Relaxed crystal structures

CdZn3Se4 (I-42m), relaxed in r2SCAN+rVV10:
{"group": "I-42m", "cell": {"a": 5.761, "c": 11.484}, "sites": [["Cd", "2a", 0, 0, 0], ["Zn", "2b", 0, 0, 0.5], ["Zn", "4d", 0, 0.5, 0.25], ["Se", "8i", 0.2638, 0.2638, 0.1309]]}

MgHgZn2Se4 (I-42m), relaxed in r2SCAN+rVV10:
{"group": "I-42m", "cell": {"a": 5.791, "c": 11.837}, "sites": [["Mg", "2a", 0, 0, 0], ["Hg", "2b", 0, 0, 0.5], ["Zn", "4d", 0, 0.5, 0.25], ["Se", "8i", 0.2419, 0.2419, 0.1351]]}

MgHgZn2Se4 (I-4), relaxed in r2SCAN+rVV10:
{"group": "I-4", "cell": {"a": 5.866, "c": 11.534}, "sites": [["Hg", "2a", 0, 0, 0], ["Zn", "2b", 0, 0, 0.5], ["Mg", "2c", 0, 0.5, 0.25], ["Zn", "2d", 0, 0.5, 0.75], ["Se", "8g", 0.2738, 0.258, 0.1287]]}
